Relaxed structures: I41/amd ThCl4(100) on Fm-3m Rb2S(110)

2 cells of ThCl4(100) on 3 of Rb2S(110), with [001] along [001]; the film is strained by +3.1% and −3.8% in the plane and +0.0% along its normal. The learned potential PET-MAD placed the film on the substrate, for up to three pairs of terminations. DFT then relaxed up to 6 Å on each side of the interface, with the rest of the substrate held and the rest of the film rigid, and the same atoms of each slab alone.

The interface (80 Cl, 42 Rb, 21 S and 20 Th atoms), relaxed in r2SCAN+rVV10:
163
Lattice="0 7.7169 0 -16.3699 0 0 0 0 53.76" pbc="T T F"
Rb -13.646 1.824 6.579
Rb -8.189 1.824 6.579
Rb -2.733 1.824 6.579
Rb -13.645 5.889 6.579
Rb -8.188 5.889 6.579
Rb -2.732 5.889 6.579
S -10.922 7.713 6.81
S -5.465 7.713 6.81
S -0.009 7.713 6.81
S -13.648 3.857 9.256
S -8.192 3.857 9.256
S -2.735 3.857 9.256
Rb -10.916 1.948 9.401
Rb -5.459 1.948 9.401
Rb -0.003 1.948 9.401
Rb -10.918 5.764 9.407
Rb -5.461 5.764 9.407
Rb -0.005 5.764 9.407
S -10.913 0 12.087
S -5.457 0 12.087
S 0 0 12.087
Rb -13.642 1.929 12.087
Rb -8.185 1.929 12.087
Rb -2.728 1.929 12.087
Rb -13.642 5.788 12.087
Rb -8.185 5.788 12.087
Rb -2.728 5.788 12.087
Rb -10.913 1.929 14.815
Rb -5.457 1.929 14.815
Rb 0 1.929 14.815
S -13.642 3.858 14.815
S -8.185 3.858 14.815
S -2.728 3.858 14.815
Rb -10.913 5.788 14.815
Rb -5.457 5.788 14.815
Rb 0 5.788 14.815
S -10.913 0 17.544
S -5.457 0 17.544
S 0 0 17.544
Rb -13.642 1.929 17.544
Rb -8.185 1.929 17.544
Rb -2.728 1.929 17.544
Rb -13.642 5.788 17.544
Rb -8.185 5.788 17.544
Rb -2.728 5.788 17.544
Rb -5.523 1.937 20.239
Rb -10.871 5.792 20.239
Rb -16.31 1.966 20.252
Rb -10.911 1.97 20.268
S -13.621 3.863 20.318
S -8.194 3.86 20.346
S -2.747 3.861 20.307
Rb -5.468 5.745 20.257
Rb -0.042 5.752 20.251
Rb -2.783 1.649 22.709
Rb -13.575 6.025 22.786
S -16.36 7.714 22.835
S -10.883 0.072 22.868
S -5.51 7.654 22.851
Rb -8.285 5.857 23.087
Rb -8.112 1.893 23.161
Rb -2.759 5.777 23.225
Rb -13.618 1.942 23.268
Cl -10.45 3.28 25.191
Cl -6.19 4.408 25.214
Cl -1.972 3.232 25.332
Cl -14.774 4.486 25.314
Cl -12.957 2.233 27.626
Cl -8.844 5.489 27.643
Cl -7.85 2.235 27.661
Cl -11.945 5.481 27.701
Cl -3.74 5.494 27.678
Cl -4.756 2.247 27.776
Th -10.403 3.104 27.781
Th -6.293 4.62 27.8
Th -2.203 3.111 27.908
Th -14.495 4.616 27.886
Cl -16.019 2.245 27.994
Cl -0.678 5.483 27.994
Cl -10.406 0.527 29.217
Cl -2.248 0.518 29.238
Cl -14.437 7.208 29.233
Cl -6.305 7.201 29.218
Cl -10.406 3.528 30.456
Cl -2.282 3.527 30.549
Cl -14.43 4.203 30.536
Cl -6.327 4.202 30.471
Th -10.409 0.978 31.975
Th -2.224 0.978 31.975
Cl -13.016 1.547 31.97
Cl -4.831 1.547 31.97
Cl -16.003 1.553 31.982
Cl -7.819 1.553 31.982
Cl -11.886 6.181 31.975
Cl -8.9 6.177 31.982
Cl -3.7 6.181 31.975
Cl -0.716 6.177 31.982
Th -14.489 6.749 31.974
Th -6.304 6.749 31.974
Cl -10.451 3.456 33.561
Cl -2.267 3.456 33.561
Cl -14.463 4.266 33.563
Cl -6.279 4.266 33.563
Cl -10.383 0.409 34.641
Cl -2.198 0.409 34.641
Cl -14.534 7.312 34.636
Cl -6.349 7.312 34.636
Cl -15.978 2.322 36.226
Cl -12.993 2.319 36.233
Cl -7.793 2.322 36.226
Cl -4.808 2.319 36.233
Th -10.397 2.89 36.225
Th -2.212 2.89 36.225
Th -14.502 4.836 36.226
Th -6.317 4.836 36.226
Cl -11.911 5.411 36.233
Cl -8.924 5.405 36.222
Cl -3.726 5.411 36.233
Cl -0.739 5.405 36.222
Cl -10.371 0.408 37.814
Cl -2.186 0.408 37.814
Cl -14.544 7.315 37.813
Cl -6.359 7.315 37.813
Cl -10.442 3.454 38.888
Cl -2.257 3.454 38.888
Cl -14.475 4.268 38.893
Cl -6.29 4.268 38.893
Th -10.409 0.978 40.477
Th -2.224 0.978 40.477
Cl -13.016 1.547 40.473
Cl -4.831 1.547 40.473
Cl -16.003 1.553 40.484
Cl -7.819 1.553 40.484
Cl -11.886 6.181 40.477
Cl -8.9 6.177 40.484
Cl -3.7 6.181 40.477
Cl -0.716 6.177 40.484
Th -14.489 6.749 40.477
Th -6.304 6.749 40.477
Cl -10.428 3.497 41.914
Cl -2.243 3.497 41.914
Cl -14.497 4.228 41.918
Cl -6.312 4.228 41.918
Cl -10.405 0.515 43.216
Cl -2.22 0.515 43.216
Cl -14.478 7.217 43.211
Cl -6.293 7.217 43.211
Th -10.394 3.109 44.604
Th -2.209 3.109 44.604
Th -14.488 4.624 44.605
Th -6.303 4.624 44.605
Cl -8.861 5.481 44.642
Cl -0.676 5.481 44.642
Cl -16.022 2.253 44.664
Cl -12.951 2.253 44.673
Cl -7.837 2.253 44.664
Cl -4.766 2.253 44.673
Cl -11.93 5.476 44.685
Cl -3.745 5.476 44.685
Cl -10.391 2.932 47.151
Cl -2.206 2.932 47.151
Cl -14.51 4.798 47.153
Cl -6.325 4.798 47.153

The strained slab of I41/amd ThCl4(100) alone (80 Cl and 20 Th atoms), relaxed in r2SCAN+rVV10:
100
Lattice="0 7.7169 0 -16.3699 0 0 0 0 35.84" pbc="T T F"
Cl -10.627 2.861 6.992
Cl -2.432 2.872 6.992
Cl -14.299 4.882 6.992
Cl -6.105 4.889 6.99
Cl -16.026 2.265 9.314
Cl -7.841 2.266 9.306
Cl -8.878 5.472 9.322
Cl -0.693 5.473 9.335
Th -10.409 3.097 9.517
Th -2.224 3.099 9.519
Th -14.494 4.639 9.518
Th -6.309 4.64 9.515
Cl -12.978 2.266 9.672
Cl -4.793 2.266 9.664
Cl -11.925 5.473 9.657
Cl -3.742 5.473 9.663
Cl -10.34 0.512 10.933
Cl -2.157 0.513 10.933
Cl -14.56 7.227 10.934
Cl -6.379 7.227 10.933
Cl -10.348 3.494 12.211
Cl -2.164 3.494 12.213
Cl -14.573 4.244 12.212
Cl -6.389 4.244 12.21
Th -10.418 0.983 13.664
Th -2.232 0.983 13.664
Cl -16.012 1.558 13.671
Cl -13.024 1.552 13.659
Cl -7.827 1.558 13.671
Cl -4.839 1.552 13.659
Cl -11.894 6.186 13.664
Cl -8.909 6.182 13.67
Cl -3.709 6.186 13.664
Cl -0.724 6.182 13.67
Th -14.498 6.754 13.663
Th -6.313 6.754 13.663
Cl -10.46 3.461 15.25
Cl -2.275 3.461 15.25
Cl -14.472 4.271 15.251
Cl -6.287 4.271 15.251
Cl -10.391 0.414 16.33
Cl -2.206 0.414 16.33
Cl -14.543 7.317 16.325
Cl -6.357 7.317 16.325
Cl -15.986 2.327 17.915
Cl -13.001 2.324 17.921
Cl -7.801 2.327 17.915
Cl -4.816 2.324 17.921
Th -10.405 2.896 17.914
Th -2.22 2.896 17.914
Th -14.51 4.841 17.915
Th -6.325 4.841 17.915
Cl -11.919 5.416 17.922
Cl -8.932 5.41 17.91
Cl -3.734 5.416 17.922
Cl -0.747 5.41 17.91
Cl -10.379 0.413 19.502
Cl -2.194 0.413 19.502
Cl -14.552 7.32 19.501
Cl -6.367 7.32 19.501
Cl -10.45 3.459 20.576
Cl -2.265 3.459 20.576
Cl -14.483 4.272 20.581
Cl -6.298 4.272 20.581
Th -10.418 0.983 22.166
Th -2.232 0.983 22.166
Cl -16.012 1.558 22.173
Cl -13.024 1.552 22.161
Cl -7.827 1.558 22.173
Cl -4.839 1.552 22.161
Cl -11.894 6.186 22.166
Cl -8.909 6.182 22.172
Cl -3.709 6.186 22.166
Cl -0.724 6.182 22.172
Th -14.498 6.754 22.165
Th -6.313 6.754 22.165
Cl -10.437 3.502 23.602
Cl -2.252 3.502 23.602
Cl -14.505 4.233 23.606
Cl -6.32 4.233 23.606
Cl -10.413 0.52 24.904
Cl -2.228 0.52 24.904
Cl -14.486 7.222 24.899
Cl -6.301 7.222 24.899
Th -10.402 3.114 26.292
Th -2.217 3.114 26.292
Th -14.496 4.63 26.293
Th -6.311 4.63 26.293
Cl -8.869 5.486 26.331
Cl -0.684 5.486 26.331
Cl -16.03 2.258 26.352
Cl -12.96 2.258 26.362
Cl -7.845 2.258 26.352
Cl -4.775 2.258 26.362
Cl -11.938 5.481 26.374
Cl -3.753 5.481 26.374
Cl -10.399 2.937 28.84
Cl -2.214 2.937 28.84
Cl -14.518 4.803 28.841
Cl -6.333 4.803 28.841
